Relaxed surfaces of GeAlCu3S5 (P21)

Miller indices refer to the conventional cell with roughly a = 6.4 Å, b = 6.1 Å, c = 9.8 Å, beta = 109.1°. A slab's termination, or an adsorbate's site, needn't be the most stable one. Unless it was free, the lattice is the bulk crystal's, which may come from another functional.

A (001) slab (4 Al, 12 Cu, 4 Ge and 20 S atoms), relaxed in r2SCAN:
40
Lattice="6.1599 0 0 0 6.4722 0 0 0 30.7519" pbc="T T F"
S 3.806 2.77 6.944
S 0.765 0.535 7.119
Cu 2.88 0.877 7.644
Cu 5.862 2.435 7.651
Al 3.194 3.738 8.785
S 0.876 3.82 8.934
Ge 0.09 5.948 8.885
S 3.95 5.888 8.928
S 3.868 2.678 10.75
S 0.79 0.545 10.804
Cu 3.08 0.493 10.759
Cu 0.003 2.726 10.765
S 0.84 3.765 12.636
Ge 3.142 3.769 12.649
S 3.911 5.907 12.629
Al 0.059 5.917 12.699
S 0.754 0.537 14.448
S 3.846 2.685 14.423
Cu 3.022 0.566 14.463
Cu 6.11 2.685 14.467
S 0.766 3.787 16.329
Cu 3.03 3.787 16.285
S 3.834 5.935 16.304
Cu 6.102 5.907 16.289
S 0.831 0.565 18.123
Al 3.139 0.555 18.053
Ge 0.062 2.703 18.103
S 3.92 2.707 18.116
S 3.87 5.927 19.948
Cu 3.083 3.746 19.987
S 0.788 3.795 20.002
Cu 0 5.979 19.993
S 0.87 0.584 21.824
S 3.956 2.653 21.818
Ge 3.17 0.525 21.867
Al 0.114 2.734 21.967
Cu 2.782 4.037 23.101
Cu 5.96 5.596 23.108
S 3.845 5.937 23.633
S 0.726 3.702 23.808

A (10-1) slab (4 Al, 12 Cu, 4 Ge and 20 S atoms), relaxed in r2SCAN with the first 16 atoms held:
40
Lattice="6.1599 0 0 0 9.7728 0 0 0 25.5439" pbc="T T F"
Al 0.047 2.723 10.707
S 3.898 2.776 10.71
S 0.744 0.708 11.153
Cu 3.012 0.664 11.159
Ge 0.049 6.317 11.979
S 3.908 6.278 11.964
Cu 3.057 4.177 12.33
S 0.763 4.161 12.375
Cu 6.097 9.742 13.171
S 3.834 9.759 13.169
S 0.754 7.621 13.593
Cu 3.017 7.637 13.591
S 3.843 3.445 14.386
Cu 6.137 3.429 14.431
S 0.828 1.328 14.797
Ge 3.129 1.29 14.782
S 4.039 2.136 7.122
S 0.848 9.365 7.352
Cu 0.002 1.556 7.699
Cu 2.779 0.434 7.817
S 3.852 5.622 8.25
S 0.882 3.438 8.654
Ge 3.234 3.479 8.656
Cu 5.991 5.391 8.805
Cu 6.091 9.196 9.37
S 3.828 9.08 9.506
Al 3.143 7.017 9.922
S 0.813 7.04 9.959
S 3.904 6.846 15.54
Cu 0.01 6.944 15.701
S 0.832 4.804 16.051
Al 3.106 4.848 16.136
Cu 2.745 8.351 16.654
S 3.895 0.571 16.789
Al 0.109 0.576 16.882
S 0.69 8.292 17.385
Cu 2.83 2.218 17.917
S 3.907 4.148 18.087
Ge 0.146 4.307 18.339
S 0.716 1.982 18.503

A (10-2) slab (6 Al, 18 Cu, 6 Ge and 30 S atoms), relaxed in r2SCAN with the first 24 atoms held:
60
Lattice="6.1599 0 0 0 13.4068 0 0 0 27.1517" pbc="T T F"
Al 0.047 6.254 11.164
S 3.898 6.299 11.19
S 0.754 0.599 11.516
Cu 3.017 0.615 11.522
S 3.834 2.696 12.111
Cu 6.097 2.68 12.105
S 0.818 10.403 12.436
Al 3.127 10.448 12.463
S 3.824 12.446 12.982
Cu 6.092 12.487 12.997
S 0.763 6.775 13.303
Cu 3.057 6.81 13.271
S 3.908 8.847 13.9
Ge 0.049 8.875 13.931
Ge 3.129 3.123 14.141
S 0.828 3.151 14.172
S 3.843 5.223 14.769
Cu 6.137 5.188 14.801
Cu 3.012 12.918 15.075
S 0.744 12.959 15.09
Al 0.047 1.55 15.609
S 3.898 1.595 15.636
S 0.754 9.302 15.961
Cu 3.017 9.318 15.967
S 0.8 5.009 6.755
Cu 2.71 5.6 7.539
S 4.04 7.376 7.701
S 0.8 1.643 8.035
Cu 0.024 6.604 7.988
S 3.852 3.828 8.446
Cu 6.108 3.837 8.429
S 0.658 11.468 8.744
Al 2.781 2.006 8.978
S 3.92 0.099 9.39
Cu 2.75 11.601 9.413
Ge 0.083 0.062 9.465
Ge 3.188 7.827 9.667
S 0.857 7.855 9.699
S 3.889 9.912 10.346
Cu 0.048 9.952 10.319
Cu 3.006 4.147 10.543
S 0.72 4.237 10.627
S 3.825 11.383 16.516
Cu 6.09 11.405 16.625
S 0.819 5.671 16.883
Al 3.097 5.644 16.964
S 3.907 7.693 17.319
Cu 0.033 7.78 17.585
S 0.757 2.109 17.68
Cu 3.055 2.088 17.747
S 3.893 4.131 18.374
Cu 5.836 0.39 18.595
Ge 3.163 11.939 18.576
Ge 0.095 4.241 18.723
S 0.84 11.886 18.706
Cu 2.751 8.584 18.978
Al 5.946 9.932 19.139
S 3.748 0.521 19.268
S 0.746 8.101 19.733
S 3.897 10.316 19.967

A (10-3) slab (8 Al, 24 Cu, 8 Ge and 40 S atoms), relaxed in r2SCAN:
80
Lattice="6.1599 0 0 0 18.6483 0 0 0 24.8962" pbc="T T F"
Ge 3.132 3.716 6.66
S 0.731 15.016 6.765
S 0.806 3.69 7.101
S 0.734 7.481 7.077
S 0.676 18.584 7.068
S 0.939 11.184 7.251
Cu 2.748 0.062 7.713
Cu 2.823 7.437 7.741
Cu 2.647 14.74 7.663
Cu 5.994 16.648 7.924
Al 0.036 1.812 8.041
S 3.904 1.904 8.103
S 4.018 9.3 8.089
S 4.088 13.128 8.133
S 3.88 5.527 8.175
Cu 0.025 5.581 8.167
Ge 0.181 9.27 8.217
Al 2.942 11.263 8.198
Cu 0.28 13.431 8.214
S 3.759 16.738 8.176
Cu 3.059 1.889 10.219
Cu 3.062 9.287 10.208
Cu 3.092 12.989 10.21
S 0.762 1.806 10.304
S 0.833 5.522 10.348
Al 3.165 5.567 10.301
S 0.812 16.728 10.299
Ge 3.101 16.711 10.292
S 0.794 9.259 10.36
S 0.804 13.022 10.409
S 3.835 7.406 11.346
S 3.841 18.603 11.337
Ge 0.062 3.683 11.401
S 3.924 3.673 11.38
Cu 6.092 7.413 11.419
Cu 6.134 11.122 11.388
S 3.875 11.155 11.395
Al 0.074 14.861 11.36
S 3.91 14.881 11.379
Cu 6.136 18.572 11.374
S 0.795 3.63 13.501
Cu 3.054 3.662 13.509
Cu 3.013 7.372 13.477
S 0.844 11.111 13.516
Ge 3.142 11.101 13.496
Cu 3.056 14.861 13.523
S 0.83 18.552 13.518
Al 3.154 18.572 13.536
S 0.756 7.379 13.55
S 0.761 14.83 13.559
S 3.884 1.763 14.487
S 3.874 5.525 14.536
S 3.913 9.262 14.548
Al 0.085 9.218 14.595
S 3.842 12.979 14.593
Ge 0.021 16.721 14.604
S 3.892 16.705 14.597
Cu 0.012 1.796 14.686
Cu 6.142 5.498 14.688
Cu 6.139 12.895 14.677
Cu 3.36 1.353 16.682
Al 6.022 3.522 16.699
Ge 3.261 5.514 16.679
Cu 3.105 9.204 16.729
S 0.8 9.258 16.721
S 0.679 16.695 16.72
S 1.008 1.657 16.764
S 0.938 5.485 16.807
S 0.824 12.881 16.793
Al 3.116 12.972 16.855
Cu 2.914 16.785 16.972
Cu 5.727 0.044 17.233
Cu 5.903 7.348 17.155
Cu 5.828 14.723 17.183
S 4.019 3.601 17.646
S 3.814 7.303 17.819
S 3.886 11.095 17.795
S 3.756 14.849 17.828
S 3.811 18.417 18.131
Ge 0.052 11.068 18.237
